Relaxed surfaces of Se3V2Gd2O2 (R-3m)

Miller indices refer to the conventional cell with roughly a = 3.9 Å, c = 38.5 Å. A slab's termination, or an adsorbate's site, needn't be the most stable one. Unless it was free, the lattice is the bulk crystal's, which may come from another functional.

A (0001) slab (4 Gd, 4 O, 6 Se and 4 V atoms), relaxed in r2SCAN with the first 8 atoms held:
18
Lattice="3.8769 0 0 0 6.715 0 0 0 28.0912" pbc="T T F"
V 0 0 12.028
V 1.938 3.358 12.028
Se 0 2.238 13.47
Se 1.938 5.596 13.47
Gd 1.938 1.119 15.491
Gd 0 4.477 15.491
O 0 0 16.078
O 1.938 3.358 16.078
Se 0 0.157 7.742
V 1.938 5.894 9.153
V 0 1.997 9.41
Se 0 4.445 10.444
Se 1.938 1.137 10.721
O 1.938 1.027 17.746
O 0 4.575 17.924
Gd 0 0.066 18.326
Gd 1.938 3.216 18.467
Se 0 2.149 20.233

A (10-17) slab (8 Gd, 8 O, 12 Se and 8 V atoms), relaxed in r2SCAN:
36
Lattice="3.8769 0 0 -1.9385 14.9314 0 0 0 25.8071" pbc="T T F"
O 0 6.033 7.942
Se 0 9.46 8.13
Gd 1.938 7.09 8.405
V 1.938 11.232 8.488
Se 0 13.15 8.478
Se 1.938 1.87 8.86
V 1.938 14.908 8.911
Gd 0 4.16 9.1
O 1.938 5.197 9.719
O 1.938 7.867 10.566
Se 1.938 11.315 11.036
Gd 0 8.963 11.144
V 0 13.139 11.162
Se 0 0.024 11.481
V 1.938 1.83 11.617
Gd 1.938 5.95 11.852
Se 0 3.617 11.959
O 0 7.03 12.446
O 0 9.665 13.36
Se 0 13.079 13.846
Gd 1.938 10.746 13.954
V 1.938 14.866 14.189
Se 1.938 1.74 14.325
V 0 3.556 14.643
Gd 0 7.732 14.662
Se 1.938 5.381 14.768
O 1.938 8.829 15.24
O 1.938 11.497 16.087
Gd 0 12.534 16.705
V 1.938 1.785 16.895
Se 1.938 14.823 16.947
Se 0 3.543 17.327
V 1.938 5.46 17.317
Gd 1.938 9.604 17.401
Se 0 7.233 17.676
O 0 10.661 17.864

A (0001) slab (2 Gd, 2 O, 3 Se and 2 V atoms, net moment 1.8 μB), relaxed in r2SCAN with the first 2 atoms held:
9
Lattice="3.8769 0 0 -1.9385 3.3575 0 0 0 26.0703" pbc="T T F"
V 0 0 12.028
Se 0 2.238 13.47
Se 0 0 7.775
V 0 2.238 8.908
Se 1.938 1.119 10.593
Gd 1.938 1.119 15.434
O 0 0 16.063
O 1.938 1.119 17.793
Gd 0 0 18.292

A (0 1 -1 17) slab (12 Gd, 12 O, 18 Se and 12 V atoms, net moment 1.8 μB), relaxed in r2SCAN with the first 25 atoms held:
54
Lattice="3.8769 0 0 1.9385 22.8814 0 0 0 26.302" pbc="T T F"
O 3.877 8.255 11.102
Gd 1.938 12.325 11.151
Se 3.877 3.083 11.42
V 3.877 0.421 11.465
V 1.938 17.971 11.544
Se 1.938 20.637 11.504
Se 1.938 15.309 11.588
Gd 3.877 6.067 11.857
O 1.938 10.138 11.906
O 1.938 5.463 12.967
Gd 3.877 9.533 13.017
Se 1.938 0.291 13.286
V 3.877 20.511 13.33
V 3.877 15.179 13.409
Se 3.877 17.845 13.369
Se 3.877 12.517 13.453
Gd 1.938 3.275 13.722
O 3.877 7.346 13.771
O 3.877 2.671 14.833
Gd 1.938 6.742 14.882
Se 1.938 15.053 15.235
V 1.938 17.719 15.195
Se 1.938 20.381 15.151
Se 1.938 9.726 15.319
V 1.938 12.388 15.274
Se 3.877 3.385 7.701
Se 3.877 8.729 7.695
Se 1.938 21.128 7.919
V 3.877 6.054 7.962
V 3.877 0.815 8.178
Gd 3.877 11.632 8.288
O 1.938 14.137 8.407
O 1.938 11.041 9.177
Gd 3.877 14.993 9.251
V 1.938 3.185 9.507
V 3.877 20.592 9.452
Se 1.938 5.838 9.551
Se 1.938 0.534 9.721
Se 3.877 17.974 9.713
Gd 1.938 8.825 9.947
O 3.877 12.783 10.107
Gd 3.877 0.445 15.502
O 1.938 4.513 15.658
O 3.877 22.849 16.534
Gd 3.877 3.972 16.711
V 3.877 14.867 16.806
V 3.877 9.536 16.903
Se 3.877 12.258 17.105
Se 3.877 17.587 17.051
Se 3.877 6.928 17.15
Gd 3.877 20.608 17.419
O 3.877 1.745 17.593
O 1.938 21.505 18.258
Gd 1.938 0.991 18.376

A (10-14) slab (16 Gd, 16 O, 24 Se and 16 V atoms), relaxed in r2SCAN:
72
Lattice="7.7538 0 0 0 13.4764 0 0 0 28.0474" pbc="T T F"
Se 0 4.257 7.745
Se 0 0.586 7.815
V 1.442 2.376 8.727
V 6.312 2.376 8.727
Se 3.877 3.511 8.675
O 1.94 7.93 8.658
O 5.814 7.93 8.658
Gd 1.922 5.868 9.315
Gd 5.832 5.868 9.315
Gd 0 8.844 9.344
Gd 3.877 8.839 9.361
Se 1.941 11.142 9.627
Se 5.812 11.142 9.627
O 0 6.681 10.198
O 3.877 6.668 10.192
V 0 12.897 10.152
V 3.877 12.692 10.355
Se 1.999 1.091 10.878
Se 5.755 1.091 10.878
V 3.877 2.891 11.346
V 0 2.714 11.467
O 3.877 9.05 11.65
O 0 9.057 11.636
Se 1.899 4.55 11.972
Se 5.855 4.55 11.972
Gd 0 6.899 12.443
Gd 3.877 6.88 12.448
Gd 1.934 9.985 12.45
Gd 5.82 9.985 12.45
Se 0 12.273 12.837
Se 3.877 12.284 12.883
O 1.938 7.801 13.265
O 5.816 7.801 13.265
V 1.928 0.514 13.463
V 5.825 0.514 13.463
Se 3.877 2.266 13.98
Se 0 2.237 14.061
V 1.949 3.988 14.577
V 5.805 3.988 14.577
O 1.939 10.179 14.775
O 5.815 10.179 14.775
Se 0 5.696 15.157
Se 3.877 5.706 15.203
Gd 1.943 7.994 15.59
Gd 5.811 7.994 15.59
Gd 0 11.1 15.592
Gd 3.877 11.08 15.597
Se 1.978 13.429 16.068
Se 5.776 13.429 16.068
O 0 8.929 16.391
O 3.877 8.923 16.404
V 3.877 1.788 16.573
V 0 1.611 16.694
Se 1.879 3.411 17.162
Se 5.875 3.411 17.162
V 0 5.287 17.684
O 0 11.312 17.849
O 3.877 11.298 17.842
V 3.877 5.081 17.888
Se 1.935 6.837 18.412
Se 5.819 6.837 18.412
Gd 0 9.14 18.679
Gd 3.877 9.134 18.696
Gd 1.955 12.111 18.725
Gd 5.798 12.111 18.725
V 2.435 2.126 19.312
V 5.319 2.126 19.312
Se 0 0.992 19.366
O 1.937 10.049 19.382
O 5.816 10.049 19.382
Se 3.877 3.915 20.225
Se 3.877 0.245 20.296
